Relaxed surfaces of Cu6MgO8 (Fm-3m)

Miller indices refer to the conventional cell with roughly a = 9.1 Å. A slab's termination, or an adsorbate's site, needn't be the most stable one. Unless it was free, the lattice is the bulk crystal's, which may come from another functional.

A (111) slab (12 Cu, 2 Mg and 16 O atoms, net moment 3.5 μB), relaxed in r2SCAN with the first 15 atoms held:
30
Lattice="6.3267 0 0 3.1634 5.5198 0 0 0 23.2917" pbc="T T F"
O 4.93 2.852 9.416
O 7.724 2.852 9.416
O 6.327 5.239 9.418
Mg 3.163 1.801 10.165
Cu 6.327 1.801 10.165
Cu 4.745 4.561 10.165
Cu 7.908 4.561 10.165
O 1.397 0.751 10.914
O 4.93 0.751 10.914
O 3.163 3.884 10.912
O 3.163 1.828 12.378
Cu 1.582 0.901 12.774
Cu 4.745 0.901 12.774
Cu 3.163 3.661 12.774
O 3.163 5.493 13.17
O 6.327 3.637 7.008
O 3.163 1.785 7.369
Cu 4.778 2.735 7.517
Cu 7.875 2.735 7.517
Cu 6.327 5.431 7.516
O 1.811 1.048 14.665
O 4.516 1.048 14.665
O 3.163 3.391 14.659
Cu 4.774 2.763 15.333
Cu 7.88 2.763 15.333
Mg 3.163 5.506 15.289
Cu 6.327 5.478 15.329
O 4.956 4.463 15.936
O 7.697 4.463 15.936
O 6.327 2.079 15.96

A (331) slab (30 Cu, 5 Mg and 40 O atoms, net moment 6.5 μB), relaxed in r2SCAN with the first 32 atoms held:
75
Lattice="6.3267 0 0 3.1634 13.8606 0 0 0 26.2035" pbc="T T F"
O 4.56 10.002 11.036
O 8.093 10.002 11.036
Cu 1.582 1.817 11.334
Cu 4.745 1.817 11.334
O 3.163 2.825 11.316
Cu 3.163 8.747 11.334
Mg 6.327 8.747 11.334
O 6.327 0.808 11.352
O 1.766 7.491 11.632
O 4.56 7.491 11.632
O 3.163 12.213 11.935
Cu 3.163 4.373 12.373
Cu 4.745 11.304 12.373
Cu 7.908 11.304 12.373
O 6.327 10.395 12.81
O 1.766 1.255 13.113
O 4.56 1.255 13.113
Mg 0 0 13.412
Cu 3.163 0 13.412
O 3.163 5.922 13.43
Cu 1.582 6.93 13.412
Cu 4.745 6.93 13.412
O 6.327 7.939 13.393
O 4.93 12.605 13.71
O 7.724 12.605 13.71
O 3.163 3.466 14.013
Cu 1.582 2.557 14.451
Cu 4.745 2.557 14.451
Cu 6.327 9.487 14.451
O 6.327 1.648 14.888
O 4.93 6.369 15.191
O 7.724 6.369 15.191
O 6.327 6.565 7.13
O 3.163 4.773 7.272
Cu 1.57 5.612 7.413
Cu 4.757 5.612 7.413
Cu 6.327 8.079 8.187
O 6.327 9.865 8.749
O 1.314 4.798 9.114
O 5.013 4.798 9.114
O 3.163 11.693 9.111
Cu 4.711 10.67 9.248
Cu 7.943 10.67 9.248
Mg 3.163 3.682 9.318
Cu 6.327 3.526 9.387
O 1.4 2.353 9.596
O 4.927 2.353 9.596
O 6.327 7.178 9.863
Cu 1.547 6.186 10.345
Cu 4.78 6.186 10.345
Cu 3.163 13.132 10.281
O 3.163 5.308 10.743
Mg 3.163 5.133 15.424
Cu 6.327 5.095 15.441
O 6.327 11.033 15.505
Cu 4.735 12.006 15.48
Cu 7.918 12.006 15.48
O 3.163 12.995 15.468
O 1.386 3.909 15.677
O 4.941 3.909 15.677
O 6.327 8.497 16.079
Cu 6.327 0.756 16.5
Cu 4.702 7.68 16.482
Cu 7.952 7.68 16.482
O 3.163 6.805 16.861
O 4.545 11.457 17.285
O 8.108 11.457 17.285
Mg 6.327 10.151 17.38
Cu 3.163 10.207 17.48
O 4.536 9.031 17.689
O 8.117 9.031 17.689
O 6.327 0.035 18.162
Cu 4.738 12.978 18.419
Cu 7.915 12.978 18.419
O 6.327 12.599 19.088

A (110) slab (24 Cu, 4 Mg and 32 O atoms, net moment 4.8 μB), relaxed in r2SCAN:
60
Lattice="6.3267 0 0 0 8.9902 0 0 0 27.5647" pbc="T T F"
O 0 1.471 7.347
Cu 1.587 2.282 7.638
Cu 4.74 2.282 7.638
O 3.163 3.247 7.576
O 1.756 7.738 8.935
O 4.57 7.738 8.935
Mg 0 0.058 9.039
Cu 3.163 4.418 8.98
Cu 3.163 8.911 9.085
O 1.84 1.208 9.188
O 4.487 1.208 9.188
O 3.163 5.805 10.197
O 3.163 3.211 10.485
Cu 1.588 6.768 10.46
Cu 4.739 6.768 10.46
Cu 1.605 2.217 10.744
Cu 4.722 2.217 10.744
O 0 7.703 10.753
O 0 1.275 10.881
O 1.424 5.775 12.04
O 4.903 5.775 12.04
Cu 0 4.519 12.158
Mg 3.163 4.476 12.188
Cu 0 8.953 12.196
O 1.368 3.225 12.303
O 4.959 3.225 12.303
O 0 7.652 13.517
O 0 1.203 13.637
Cu 1.601 6.714 13.679
Cu 4.726 6.714 13.679
Cu 1.562 2.219 13.885
Cu 4.764 2.219 13.885
O 3.163 5.698 13.928
O 3.163 3.157 14.048
O 1.796 7.72 15.262
O 4.531 7.72 15.262
Cu 3.163 0.024 15.407
Cu 3.163 4.458 15.369
Mg 0 8.971 15.376
O 1.74 1.28 15.525
O 4.587 1.28 15.525
O 3.163 5.77 16.683
O 3.163 3.208 16.811
Cu 1.559 6.712 16.821
Cu 4.768 6.712 16.821
Cu 1.576 2.273 17.105
Cu 4.751 2.273 17.105
O 0 7.706 17.079
O 0 1.309 17.367
O 1.323 5.703 18.377
O 5.003 5.703 18.377
Cu 0 4.416 18.479
Mg 3.163 4.554 18.525
O 1.407 3.243 18.63
O 4.92 3.243 18.63
Cu 0 8.913 18.585
Cu 1.577 6.777 19.927
Cu 4.75 6.777 19.927
O 0 7.742 19.989
O 3.163 5.966 20.218
